Relaxed point defects in MgB7 (Imma)

Each is one defect in a periodic cell, named by the atoms that it adds and removes. Nearby atoms may have rearranged, and its site needn't be the most stable one. Unless it was free, the lattice is the bulk crystal's, which may come from another functional.

Pd in place of one B atom (B111Mg16Pd, charge -3), loosely relaxed in r2SCAN:
128
Lattice="-5.9572 0 -8.1004 -5.9572 0 8.1004 0 10.4365 0" pbc="T T T"
B -5.976 6.949 -7.897
B -5.981 8.692 -7.903
B -6.901 5.88 -6.775
B -5.042 5.88 -6.778
B -6.906 9.766 -6.782
B -5.044 9.757 -6.797
B -5.978 0.846 -6.687
B -5.97 4.354 -6.685
Mg -4.469 2.586 -6.062
Mg -7.454 2.587 -6.046
Mg -5.933 7.88 -5.122
B -5.946 1.424 -4.997
B -5.96 3.768 -5.021
B -4.389 0.779 -4.488
B -7.464 0.803 -4.362
B -7.471 4.399 -4.397
B -4.441 4.395 -4.414
B -2.957 3.457 -3.885
B -8.939 1.719 -3.811
B -8.942 3.47 -3.818
B -7.465 6.025 -3.671
B -4.451 6.025 -3.681
B -7.475 9.623 -3.665
B -4.411 9.62 -3.723
B -5.956 6.676 -3.102
B -5.952 9.014 -3.096
Mg -5.824 2.776 -3.038
B -3.705 0.668 -2.914
B -9.896 0.634 -2.722
B -8.075 0.646 -2.667
B -9.87 4.548 -2.709
B -8.013 4.548 -2.702
B -3.923 4.548 -2.715
B -2.068 4.53 -2.728
B -2.94 9.556 -2.683
B -8.936 6.076 -2.604
B -2.995 6.071 -2.619
B -8.955 9.552 -2.612
Mg -7.436 7.844 -2.013
Mg -1.508 7.819 -2.021
Mg -4.498 7.873 -1.99
Pd -4.979 1.101 -1.533
B -5.964 6.093 -1.397
B -6.006 9.575 -1.393
B -7.035 0.656 -1.259
B -6.887 4.57 -1.274
B -5.043 4.569 -1.29
Mg -8.574 2.516 -1.053
Mg -3.079 2.603 -1.075
B -2.982 8.991 -0.964
B -8.949 6.708 -0.921
B -2.993 6.683 -0.939
B -8.965 8.928 -0.921
B -10.459 6.03 -0.359
B -1.487 6.029 -0.358
B -10.468 9.603 -0.369
B -1.485 9.618 -0.373
B -7.438 6.049 -0.341
B -4.507 6.042 -0.343
B -7.45 9.596 -0.348
B -4.494 9.62 -0.331
B -6.019 3.506 -0.092
B -6.126 1.79 0.016
B -5.976 6.973 0.232
B -5.955 8.692 0.194
B -10.468 0.804 0.358
B -7.496 0.78 0.398
B -1.492 0.809 0.355
B -10.458 4.397 0.361
B -7.447 4.45 0.412
B -4.51 4.414 0.392
B -1.485 4.395 0.368
B -4.494 0.78 0.497
B -8.977 1.447 0.939
B -8.956 3.74 0.943
B -2.979 1.444 1.011
B -2.993 3.747 0.969
Mg -3.174 7.921 1.049
Mg -8.778 7.879 1.106
B -6.883 9.724 1.326
B -5.015 9.741 1.349
B -6.897 5.93 1.354
B -5.035 5.901 1.352
B -5.956 0.83 1.479
B -5.979 4.399 1.472
Mg -7.428 2.582 1.987
Mg -4.505 2.586 1.99
B -8.906 0.817 2.561
B -2.983 4.35 2.643
B -8.935 4.351 2.624
B -2.967 0.864 2.681
B -9.875 5.874 2.73
B -8.022 5.887 2.742
B -2.053 5.878 2.742
B -9.844 9.729 2.68
B -7.99 9.713 2.696
B -2.061 9.769 2.747
B -3.904 5.883 2.751
B -3.907 9.76 2.756
Mg -5.99 7.904 2.927
B -5.943 1.458 3.131
B -5.961 3.73 3.139
B -7.417 0.764 3.623
B -4.452 0.806 3.712
B -7.47 4.399 3.69
B -4.45 4.395 3.706
B -8.941 6.937 3.846
B -8.924 8.667 3.812
B -2.977 6.946 3.865
B -2.975 8.689 3.872
B -8.841 1.7 4.12
B -7.477 6.019 4.422
B -4.45 6.027 4.426
B -7.436 9.573 4.363
B -4.45 9.594 4.42
B -5.966 6.698 4.982
B -5.952 8.917 4.984
Mg -5.942 2.532 5.17
B -7.936 0.617 5.277
Mg -4.479 7.813 6.085
B -5.974 6.071 6.679
B -5.974 9.562 6.669
B -5.044 0.645 6.78
B -6.89 0.652 6.754
B -6.901 4.544 6.781
B -5.041 4.548 6.78
B -5.971 1.723 7.888
B -5.969 3.473 7.895

Pd in place of one B atom (B111Mg16Pd, charge -2, atomic moments summing to 0.7 μB), loosely relaxed in r2SCAN:
128
Lattice="-5.9572 0 -8.1004 -5.9572 0 8.1004 0 10.4365 0" pbc="T T T"
B -5.964 6.949 -7.901
B -5.967 8.692 -7.899
B -6.891 5.88 -6.783
B -5.032 5.88 -6.784
B -6.893 9.77 -6.784
B -5.034 9.763 -6.783
B -5.963 0.853 -6.68
B -5.961 4.354 -6.691
Mg -4.462 2.595 -6.063
Mg -5.947 7.889 -5.12
B -5.94 1.46 -4.976
B -5.955 3.761 -5.024
B -7.464 0.813 -4.381
B -4.377 0.815 -4.449
B -7.469 4.402 -4.415
B -4.436 4.398 -4.419
B -2.941 3.47 -3.883
B -8.944 1.722 -3.835
B -8.94 3.471 -3.836
B -7.463 6.028 -3.688
B -4.442 6.028 -3.689
B -7.473 9.635 -3.675
B -4.394 9.653 -3.685
B -5.951 6.667 -3.11
B -5.948 9.041 -3.081
Mg -5.945 2.885 -2.987
B -3.615 0.691 -2.881
B -8.085 0.648 -2.689
B -9.864 4.546 -2.722
B -2.053 4.541 -2.734
B -8.009 4.551 -2.717
B -3.91 4.552 -2.725
B -2.908 9.559 -2.671
B -8.932 6.075 -2.617
B -2.983 6.075 -2.624
B -8.957 9.551 -2.627
Mg -7.443 7.836 -2.041
Mg -1.486 7.816 -2.018
Mg -4.477 7.862 -2.022
Pd -5.082 1.018 -1.666
B -5.958 6.098 -1.404
B -6.022 9.533 -1.369
B -7.091 0.669 -1.252
B -6.887 4.576 -1.287
B -5.039 4.579 -1.298
Mg -8.792 2.501 -1.078
Mg -3.175 2.591 -1.106
B -2.971 8.973 -0.961
B -8.941 6.707 -0.932
B -2.982 6.689 -0.944
B -8.961 8.92 -0.93
B -10.448 6.029 -0.365
B -4.499 6.047 -0.352
B -1.475 6.028 -0.367
B -7.434 6.05 -0.352
B -10.453 9.6 -0.363
B -1.472 9.617 -0.373
B -7.463 9.592 -0.349
B -4.497 9.585 -0.344
B -6.113 1.792 -0.063
B -6.013 3.513 -0.116
B -5.972 6.968 0.229
B -5.96 8.684 0.214
B -1.479 0.81 0.345
B -10.453 0.803 0.362
B -7.497 0.783 0.401
B -4.493 0.792 0.402
B -10.45 4.396 0.357
B -7.443 4.442 0.394
B -4.504 4.413 0.378
B -1.475 4.395 0.355
B -8.945 3.738 0.937
B -2.983 3.745 0.943
B -8.965 1.454 0.955
B -2.977 1.452 0.961
Mg -8.827 7.864 1.102
Mg -3.116 7.893 1.059
B -6.893 5.919 1.341
B -5.032 5.899 1.341
B -6.888 9.736 1.319
B -5.012 9.745 1.321
B -5.96 0.853 1.423
B -5.971 4.395 1.456
Mg -7.425 2.596 1.988
Mg -4.49 2.593 1.979
Mg -1.489 2.589 2.025
B -8.899 0.832 2.578
B -2.973 0.86 2.645
B -2.98 4.348 2.626
B -8.929 4.357 2.617
B -9.866 5.878 2.724
B -8.014 5.892 2.733
B -3.902 5.881 2.738
B -2.05 5.878 2.727
B -7.98 9.728 2.705
B -9.847 9.755 2.71
B -3.907 9.763 2.734
B -2.05 9.773 2.736
Mg -5.998 7.883 2.921
B -5.931 1.457 3.092
B -5.953 3.734 3.124
B -7.395 0.77 3.615
B -4.45 0.805 3.686
B -7.46 4.41 3.682
B -4.446 4.395 3.693
B -8.934 6.946 3.842
B -8.913 8.68 3.822
B -2.974 6.947 3.85
B -2.97 8.691 3.852
B -8.812 1.723 4.129
B -7.466 6.03 4.412
B -4.445 6.025 4.415
B -7.418 9.574 4.366
B -4.448 9.594 4.404
B -5.954 6.699 4.975
B -5.94 8.914 4.976
Mg -6.005 2.546 5.143
B -7.88 0.629 5.283
B -3.94 0.635 5.359
Mg -4.472 7.809 6.078
B -5.961 6.071 6.672
B -5.954 9.557 6.671
B -5.026 0.644 6.78
B -6.858 0.651 6.755
B -6.888 4.544 6.771
B -5.03 4.546 6.773
B -5.957 1.724 7.886
B -5.959 3.472 7.889

Pd in place of one B atom (B111Mg16Pd, atomic moments summing to 0.7 μB), loosely relaxed in r2SCAN:
128
Lattice="-5.9572 0 -8.1004 -5.9572 0 8.1004 0 10.4365 0" pbc="T T T"
B -5.955 6.938 -7.897
B -5.959 8.674 -7.893
B -6.887 5.874 -6.773
B -5.022 5.875 -6.775
B -5.023 9.748 -6.766
B -6.001 0.783 -6.674
B -5.951 4.347 -6.669
Mg -4.47 2.6 -6.069
Mg -5.936 7.788 -5.172
B -5.939 3.836 -4.943
Pd -6.017 1.51 -4.568
B -7.773 0.688 -4.5
B -4.178 0.791 -4.403
B -7.471 4.415 -4.402
B -4.434 4.445 -4.403
B -9.031 1.719 -3.865
B -8.954 3.469 -3.854
B -2.86 1.74 -3.818
B -2.941 3.49 -3.835
B -7.474 6.043 -3.686
B -4.429 6.06 -3.685
B -7.518 9.593 -3.738
B -4.407 9.632 -3.712
B -5.962 8.99 -3.164
B -5.955 6.701 -3.119
B -8.062 0.65 -2.767
B -3.824 0.665 -2.716
Mg -5.816 3.063 -2.696
B -9.87 4.542 -2.724
B -8.016 4.556 -2.721
B -3.878 4.58 -2.718
B -2.033 4.564 -2.724
B -8.938 6.074 -2.615
B -2.969 6.094 -2.616
B -8.971 9.555 -2.645
B -2.947 9.563 -2.629
Mg -4.467 7.848 -2.052
Mg -10.427 7.808 -2.017
Mg -7.45 7.842 -2.044
B -5.962 9.599 -1.475
B -6.895 0.68 -1.38
B -5.009 0.678 -1.355
B -5.957 6.114 -1.415
B -6.898 4.603 -1.291
B -5.002 4.622 -1.281
Mg -8.896 2.593 -1.113
Mg -2.858 2.568 -1.112
B -8.943 8.959 -0.952
B -8.934 6.697 -0.933
B -2.978 6.715 -0.934
B -2.979 8.94 -0.947
B -10.443 6.025 -0.359
B -1.47 6.031 -0.357
B -7.428 6.055 -0.351
B -10.448 9.602 -0.357
B -7.437 9.634 -0.402
B -4.491 9.625 -0.392
B -1.471 9.589 -0.376
B -4.484 6.066 -0.348
B -5.957 1.749 -0.246
B -5.952 3.512 -0.196
B -5.962 6.979 0.202
B -5.971 8.716 0.16
B -7.433 0.824 0.317
B -4.505 0.811 0.326
B -10.449 0.795 0.377
B -1.494 0.775 0.352
B -10.443 4.396 0.366
B -7.427 4.421 0.375
B -4.483 4.429 0.377
B -1.467 4.403 0.365
B -3.008 1.448 0.906
B -8.931 1.475 0.924
B -8.936 3.744 0.937
B -2.984 3.754 0.93
Mg -8.898 7.839 1.092
Mg -2.981 7.812 1.095
B -6.882 5.904 1.332
B -5.031 5.904 1.334
B -0.971 9.722 1.31
B -6.886 9.775 1.277
B -5.07 9.764 1.281
B -5.969 0.873 1.381
B -5.956 4.374 1.433
Mg -7.446 2.619 2.017
Mg -4.477 2.614 1.999
Mg -1.494 2.612 1.978
B -8.849 0.848 2.597
B -3.102 0.804 2.553
B -2.976 4.349 2.631
B -8.931 4.359 2.635
B -9.844 5.899 2.732
B -8 5.89 2.733
B -3.91 5.877 2.736
B -2.061 5.886 2.733
B -7.956 9.743 2.709
B -4.005 9.711 2.703
B -2.161 9.696 2.675
B -9.803 9.761 2.715
Mg -5.936 7.861 2.96
B -5.96 1.478 3.071
B -5.955 3.74 3.111
B -7.406 0.799 3.68
B -4.515 0.788 3.665
B -7.452 4.413 3.693
B -4.451 4.397 3.691
B -8.894 8.692 3.844
B -3.041 8.66 3.838
B -3.006 6.938 3.858
B -8.91 6.963 3.853
B -7.452 6.039 4.416
B -4.457 6.02 4.419
B -7.429 9.603 4.405
B -4.49 9.59 4.4
B -5.952 6.696 4.99
B -5.955 8.926 5.005
Mg -5.905 2.581 5.117
B -7.931 0.639 5.374
B -3.963 0.643 5.362
Mg -7.441 7.814 6.076
B -5.955 6.068 6.677
B -5.955 9.543 6.684
B -6.868 0.635 6.786
B -5.04 0.643 6.793
B -6.881 4.546 6.781
B -5.03 4.54 6.784
B -5.968 1.711 7.923
B -5.961 3.466 7.909

Pd in place of one B atom (B111Mg16Pd, charge +2, atomic moments summing to 0.6 μB), loosely relaxed in r2SCAN:
128
Lattice="-5.9572 0 -8.1004 -5.9572 0 8.1004 0 10.4365 0" pbc="T T T"
B -5.957 6.946 -7.898
B -5.958 8.684 -7.911
B -6.891 5.88 -6.772
B -5.022 5.879 -6.773
B -6.9 9.736 -6.788
B -5.017 9.737 -6.787
B -5.959 0.785 -6.701
B -5.956 4.359 -6.682
Mg -5.942 7.734 -5.179
B -5.956 3.843 -4.956
B -7.729 0.65 -4.46
B -4.188 0.656 -4.455
Pd -5.963 1.577 -4.439
B -7.49 4.413 -4.393
B -4.422 4.416 -4.393
B -8.99 1.731 -3.875
B -2.924 1.733 -3.872
B -8.947 3.473 -3.85
B -2.966 3.475 -3.849
B -7.472 6.042 -3.679
B -4.441 6.044 -3.679
B -7.499 9.559 -3.728
B -4.417 9.562 -3.726
B -5.959 8.944 -3.161
B -5.957 6.702 -3.107
B -8.032 0.643 -2.747
B -3.884 0.645 -2.744
B -9.886 0.653 -2.744
B -2.029 0.653 -2.743
B -9.871 4.543 -2.72
B -2.043 4.544 -2.721
B -8.022 4.565 -2.709
B -3.891 4.568 -2.708
Mg -5.938 3.143 -2.599
B -8.943 6.077 -2.609
B -2.971 6.079 -2.609
B -8.963 9.548 -2.647
B -2.953 9.549 -2.646
Mg -7.45 7.833 -2.025
Mg -4.466 7.834 -2.024
B -5.958 9.586 -1.471
B -6.888 0.669 -1.369
B -5.028 0.669 -1.368
B -5.957 6.122 -1.401
B -6.912 4.629 -1.264
B -4.999 4.633 -1.261
Mg -8.968 2.628 -1.098
Mg -2.878 2.627 -1.102
B -8.944 8.96 -0.953
B -2.973 8.958 -0.952
B -8.94 6.701 -0.932
B -2.973 6.702 -0.932
B -10.445 6.032 -0.359
B -1.468 6.032 -0.358
B -10.446 9.611 -0.376
B -7.433 9.629 -0.396
B -4.484 9.629 -0.396
B -1.47 9.609 -0.377
B -7.43 6.068 -0.336
B -4.483 6.069 -0.335
B -5.957 1.755 -0.248
B -5.956 3.522 -0.183
B -5.957 6.985 0.216
B -5.958 8.717 0.17
B -7.426 0.821 0.316
B -4.491 0.821 0.316
B -10.436 0.799 0.362
B -1.48 0.798 0.361
B -10.441 4.41 0.365
B -7.428 4.433 0.389
B -4.484 4.434 0.39
B -1.472 4.41 0.366
B -8.925 1.467 0.91
B -2.991 1.466 0.908
B -8.93 3.76 0.941
B -2.984 3.76 0.94
Mg -8.868 7.807 1.084
Mg -3.018 7.804 1.084
B -6.884 5.907 1.346
B -5.03 5.907 1.346
B -6.869 9.777 1.278
B -5.048 9.777 1.278
B -5.958 0.876 1.38
B -5.957 4.376 1.443
Mg -10.433 2.622 1.955
Mg -7.439 2.618 2.002
Mg -4.479 2.617 1.995
Mg -1.482 2.621 1.955
B -8.866 0.835 2.559
B -3.051 0.833 2.556
B -2.98 4.349 2.632
B -8.934 4.351 2.632
B -9.854 5.884 2.736
B -8.003 5.878 2.743
B -3.911 5.877 2.743
B -2.059 5.882 2.737
B -9.802 9.701 2.676
B -7.953 9.734 2.695
B -3.964 9.732 2.694
B -2.116 9.697 2.674
Mg -5.946 7.826 2.963
B -5.958 1.484 3.077
B -5.957 3.733 3.113
B -7.427 0.8 3.663
B -4.488 0.798 3.661
B -7.46 4.396 3.695
B -4.454 4.395 3.694
B -8.89 8.663 3.83
B -3.026 8.66 3.83
B -8.914 6.94 3.855
B -3 6.937 3.856
B -7.458 6.019 4.423
B -4.456 6.018 4.423
B -7.449 9.605 4.388
B -4.466 9.604 4.387
B -5.957 6.68 4.994
B -5.957 8.96 4.99
Mg -5.921 2.614 5.122
Mg -7.436 7.813 6.079
Mg -4.481 7.813 6.082
B -5.957 6.07 6.68
B -5.958 9.568 6.67
B -6.879 0.661 6.777
B -5.036 0.662 6.777
B -6.883 4.545 6.785
B -5.031 4.545 6.785
B -5.958 1.732 7.912
B -5.957 3.478 7.91

Ni in place of one B atom (B111Mg16Ni, charge -1, atomic moments summing to 1.3 μB), loosely relaxed in r2SCAN:
128
Lattice="-5.9572 0 -8.1004 -5.9572 0 8.1004 0 10.4365 0" pbc="T T T"
B -5.955 6.949 -7.894
B -5.955 8.691 -7.879
B -6.886 5.879 -6.78
B -5.024 5.879 -6.779
B -6.897 9.774 -6.77
B -5.011 9.772 -6.771
B -5.953 0.854 -6.693
B -5.955 4.352 -6.677
Mg -7.441 2.583 -6.042
Mg -4.466 2.583 -6.04
Mg -5.96 7.84 -5.159
B -5.955 3.822 -4.985
Ni -5.952 1.424 -4.773
B -7.676 0.827 -4.417
B -4.231 0.821 -4.423
B -7.473 4.415 -4.415
B -4.438 4.413 -4.414
B -9.038 1.729 -3.828
B -2.873 1.728 -3.83
B -8.966 3.479 -3.843
B -2.946 3.478 -3.844
B -7.473 6.041 -3.692
B -4.437 6.04 -3.692
B -7.502 9.647 -3.699
B -4.406 9.646 -3.7
B -5.955 6.686 -3.123
B -5.954 9.01 -3.144
Mg -5.997 2.867 -2.849
B -8.071 0.665 -2.726
B -3.839 0.664 -2.729
B -9.873 4.558 -2.729
B -8.018 4.556 -2.73
B -3.894 4.554 -2.73
B -2.038 4.557 -2.728
B -8.934 6.083 -2.622
B -2.976 6.082 -2.622
B -8.965 9.562 -2.627
B -2.944 9.562 -2.628
Mg -7.444 7.844 -2.054
Mg -4.464 7.844 -2.054
Mg -10.423 7.816 -2.016
Mg -1.486 7.815 -2.015
B -5.954 9.594 -1.456
B -5.955 6.094 -1.424
B -6.902 0.672 -1.347
B -5.008 0.671 -1.348
B -6.892 4.576 -1.311
B -5.019 4.574 -1.313
Mg -9.009 2.561 -1.112
Mg -2.98 2.564 -1.113
B -8.928 6.701 -0.936
B -2.981 6.7 -0.936
B -8.935 8.95 -0.94
B -2.974 8.95 -0.941
B -10.441 6.033 -0.358
B -7.424 6.042 -0.362
B -4.486 6.041 -0.363
B -1.468 6.032 -0.358
B -10.443 9.605 -0.358
B -7.425 9.624 -0.381
B -4.484 9.624 -0.381
B -1.466 9.606 -0.358
B -5.955 1.737 -0.231
B -5.956 3.49 -0.205
B -5.954 6.962 0.196
B -5.954 8.705 0.175
B -7.419 0.814 0.338
B -4.489 0.814 0.339
B -10.432 0.802 0.352
B -1.478 0.803 0.351
B -10.445 4.395 0.361
B -7.427 4.405 0.363
B -4.484 4.405 0.363
B -1.465 4.394 0.36
B -8.918 1.469 0.924
B -2.99 1.471 0.925
B -8.936 3.733 0.933
B -2.973 3.732 0.934
Mg -8.949 7.845 1.101
Mg -2.972 7.846 1.1
B -6.882 5.888 1.321
B -5.028 5.888 1.321
B -6.868 9.764 1.296
B -5.04 9.765 1.297
B -5.954 0.865 1.398
B -5.955 4.36 1.422
Mg -7.44 2.61 2.018
Mg -4.467 2.61 2.022
B -8.849 0.836 2.604
B -3.058 0.838 2.607
B -8.93 4.353 2.625
B -2.98 4.353 2.625
B -9.854 5.887 2.727
B -8.002 5.885 2.727
B -3.908 5.886 2.727
B -2.056 5.887 2.726
B -7.949 9.74 2.72
B -3.958 9.743 2.72
B -9.807 9.771 2.72
B -2.1 9.774 2.722
Mg -5.96 7.867 2.951
B -5.955 1.465 3.084
B -5.955 3.745 3.113
B -7.411 0.791 3.677
B -4.499 0.793 3.679
B -7.458 4.41 3.687
B -4.454 4.41 3.687
B -8.92 6.954 3.848
B -2.989 6.955 3.848
B -8.907 8.69 3.848
B -3.001 8.691 3.848
B -7.457 6.036 4.412
B -4.453 6.036 4.412
B -7.433 9.592 4.412
B -4.476 9.594 4.412
B -5.955 6.705 4.985
B -5.955 8.919 5.007
Mg -5.988 2.564 5.131
B -7.94 0.643 5.375
B -3.971 0.643 5.376
B -5.955 6.078 6.677
B -5.955 9.547 6.687
B -6.87 0.642 6.781
B -5.04 0.641 6.781
B -6.881 4.552 6.776
B -5.029 4.553 6.776
B -5.955 1.725 7.888
B -5.955 3.473 7.89

Ni in place of one B atom (B111Mg16Ni, charge +1), loosely relaxed in r2SCAN:
128
Lattice="-5.9572 0 -8.1004 -5.9572 0 8.1004 0 10.4365 0" pbc="T T T"
B -5.957 6.95 -7.92
B -5.957 8.683 -7.913
B -5.957 0.769 -6.794
B -6.893 5.889 -6.794
B -5.021 5.889 -6.794
B -6.911 9.737 -6.799
B -5.003 9.737 -6.799
B -5.957 4.362 -6.658
Mg -7.371 2.558 -5.949
Mg -4.543 2.558 -5.949
Mg -5.957 7.557 -5.193
Ni -5.957 0.063 -4.956
B -5.957 3.851 -4.982
B -7.649 0.742 -4.368
B -4.265 0.742 -4.368
B -7.455 4.441 -4.418
B -4.459 4.44 -4.418
B -8.936 3.51 -3.851
B -2.978 3.51 -3.852
B -8.958 1.771 -3.841
B -2.957 1.771 -3.841
B -7.479 6.06 -3.692
B -4.435 6.06 -3.692
B -7.523 9.602 -3.671
B -4.391 9.602 -3.671
Mg -5.956 2.573 -3.113
B -5.957 6.71 -3.115
B -5.957 8.967 -3.148
B -9.881 0.69 -2.713
B -8.045 0.679 -2.693
B -3.869 0.679 -2.693
B -2.033 0.69 -2.713
B -9.866 4.565 -2.733
B -8.008 4.572 -2.735
B -3.906 4.572 -2.735
B -2.048 4.565 -2.732
B -8.935 6.095 -2.628
B -2.979 6.095 -2.628
B -8.965 9.57 -2.608
B -2.949 9.569 -2.608
Mg -7.444 7.832 -2.011
Mg -4.47 7.832 -2.011
B -5.957 6.089 -1.424
B -5.957 9.603 -1.442
B -6.886 0.68 -1.326
B -5.029 0.68 -1.327
B -6.887 4.562 -1.328
B -5.027 4.562 -1.328
Mg -8.917 2.709 -1.09
Mg -2.995 2.709 -1.09
B -8.94 6.693 -0.947
B -2.974 6.693 -0.947
B -8.941 8.959 -0.937
B -2.974 8.959 -0.937
B -10.444 6.032 -0.363
B -7.429 6.038 -0.366
B -4.485 6.038 -0.366
B -1.47 6.032 -0.363
B -10.436 9.614 -0.371
B -7.433 9.638 -0.368
B -4.481 9.638 -0.368
B -1.478 9.614 -0.371
B -5.957 1.754 -0.21
B -5.957 3.492 -0.209
B -5.957 6.965 0.196
B -5.957 8.714 0.188
B -10.425 0.824 0.356
B -7.434 0.835 0.356
B -4.481 0.835 0.356
B -1.489 0.824 0.356
B -10.453 4.396 0.375
B -7.435 4.406 0.362
B -4.478 4.406 0.362
B -1.461 4.397 0.375
B -8.948 1.521 0.944
B -2.967 1.521 0.944
B -8.963 3.715 0.96
B -2.951 3.716 0.961
Mg -8.901 7.772 1.085
Mg -3.013 7.772 1.084
B -6.885 5.891 1.317
B -5.029 5.891 1.317
B -6.875 9.787 1.308
B -5.04 9.787 1.308
B -5.957 0.88 1.417
B -5.957 4.367 1.417
Mg -7.436 2.634 2.016
Mg -4.478 2.635 2.016
B -8.896 0.88 2.612
B -3.018 0.88 2.612
B -8.949 4.364 2.622
B -2.965 4.365 2.622
B -9.849 5.909 2.722
B -8.005 5.892 2.722
B -3.909 5.892 2.722
B -2.065 5.91 2.722
B -9.803 9.755 2.717
B -7.97 9.774 2.723
B -3.944 9.774 2.723
B -2.111 9.756 2.717
Mg -5.957 7.807 2.966
B -5.957 1.502 3.109
B -5.957 3.758 3.108
B -7.445 0.837 3.688
B -4.469 0.837 3.688
B -7.465 4.414 3.687
B -4.448 4.414 3.686
B -8.911 6.967 3.85
B -3.003 6.967 3.85
B -8.901 8.695 3.852
B -3.013 8.695 3.851
B -7.46 6.039 4.408
B -4.455 6.04 4.408
B -7.459 9.642 4.414
B -4.455 9.643 4.414
B -5.957 6.687 4.987
B -5.957 8.989 4.994
Mg -5.956 2.668 5.144
Mg -7.433 7.818 6.08
Mg -4.481 7.818 6.08
B -5.957 6.073 6.671
B -5.957 9.585 6.684
B -6.883 0.681 6.786
B -5.031 0.681 6.786
B -6.888 4.551 6.78
B -5.026 4.552 6.78
B -5.957 1.756 7.909
B -5.957 3.489 7.902

Ni in place of one B atom (B111Mg16Ni, charge +3), loosely relaxed in r2SCAN:
128
Lattice="-5.9572 0 -8.1004 -5.9572 0 8.1004 0 10.4365 0" pbc="T T T"
B -5.957 6.932 -7.888
B -5.957 8.68 -7.879
B -5.957 0.812 -6.838
B -6.901 5.848 -6.787
B -5.012 5.848 -6.787
B -6.906 9.768 -6.787
B -5.008 9.768 -6.787
B -5.957 4.318 -6.748
Mg -7.424 2.567 -6.001
Mg -4.49 2.566 -6.001
Mg -5.957 7.64 -5.2
Ni -5.957 0.275 -4.955
B -5.957 4.069 -5.032
B -7.683 0.786 -4.354
B -4.231 0.786 -4.354
B -7.511 4.401 -4.395
B -4.403 4.401 -4.394
B -8.989 1.768 -3.831
B -2.925 1.768 -3.831
B -8.953 3.492 -3.845
B -2.961 3.492 -3.845
B -7.469 6.033 -3.684
B -4.445 6.033 -3.684
B -7.51 9.634 -3.678
B -4.404 9.634 -3.678
B -5.957 9.009 -3.15
B -5.957 6.681 -3.119
Mg -5.957 2.678 -2.811
B -9.896 0.674 -2.717
B -8.059 0.686 -2.685
B -3.855 0.686 -2.685
B -2.018 0.674 -2.717
B -9.865 4.561 -2.73
B -8.013 4.559 -2.714
B -3.901 4.559 -2.714
B -2.049 4.561 -2.73
B -8.94 6.085 -2.62
B -2.974 6.086 -2.62
B -8.963 9.57 -2.611
B -2.951 9.57 -2.611
Mg -7.438 7.836 -2.022
Mg -4.476 7.836 -2.022
B -5.957 6.089 -1.416
B -5.957 9.604 -1.443
B -6.891 0.679 -1.322
B -5.022 0.679 -1.322
B -6.889 4.563 -1.313
B -5.025 4.563 -1.313
Mg -8.952 2.665 -1.089
Mg -2.963 2.665 -1.089
B -8.935 6.694 -0.94
B -2.979 6.694 -0.939
B -8.938 8.958 -0.939
B -2.976 8.957 -0.939
B -10.44 6.021 -0.372
B -7.429 6.037 -0.361
B -4.485 6.037 -0.361
B -1.474 6.021 -0.372
B -10.436 9.61 -0.367
B -7.431 9.634 -0.372
B -4.482 9.634 -0.372
B -1.479 9.61 -0.367
B -5.957 1.748 -0.206
B -5.957 3.491 -0.198
B -5.957 6.963 0.199
B -5.957 8.71 0.184
B -10.416 0.828 0.339
B -1.498 0.828 0.339
B -10.432 4.382 0.35
B -1.481 4.382 0.35
B -7.429 0.827 0.357
B -4.485 0.827 0.357
B -7.433 4.405 0.368
B -4.481 4.405 0.368
B -8.932 1.512 0.935
B -2.982 1.513 0.935
B -8.948 3.71 0.95
B -2.966 3.71 0.95
Mg -8.809 7.812 1.081
Mg -3.106 7.812 1.081
B -6.886 5.888 1.322
B -5.028 5.888 1.322
B -6.876 9.781 1.305
B -5.037 9.781 1.305
B -5.957 0.871 1.42
B -5.957 4.365 1.427
Mg -7.418 2.624 2.006
Mg -4.496 2.624 2.006
B -8.883 0.886 2.606
B -3.031 0.886 2.606
B -8.927 4.349 2.613
B -2.987 4.349 2.613
B -9.855 5.87 2.719
B -8.002 5.883 2.727
B -3.912 5.883 2.727
B -2.059 5.87 2.719
B -9.821 9.785 2.716
B -7.979 9.771 2.718
B -3.935 9.771 2.718
B -2.093 9.784 2.716
Mg -5.957 7.812 2.958
B -5.957 1.482 3.107
B -5.957 3.755 3.118
B -7.437 0.824 3.683
B -4.477 0.824 3.683
B -7.46 4.411 3.683
B -4.454 4.41 3.683
B -8.936 6.953 3.839
B -2.978 6.953 3.839
B -8.928 8.694 3.839
B -2.986 8.694 3.839
B -7.465 6.036 4.412
B -4.449 6.036 4.412
B -7.465 9.626 4.406
B -4.449 9.626 4.406
B -5.957 6.69 4.987
B -5.957 8.966 4.992
Mg -5.957 2.622 5.13
Mg -7.436 7.816 6.086
Mg -4.478 7.816 6.086
B -5.957 6.069 6.678
B -5.957 9.566 6.695
B -6.88 0.663 6.772
B -5.034 0.663 6.773
B -6.892 4.547 6.77
B -5.022 4.547 6.77
B -5.957 1.751 7.876
B -5.957 3.474 7.872
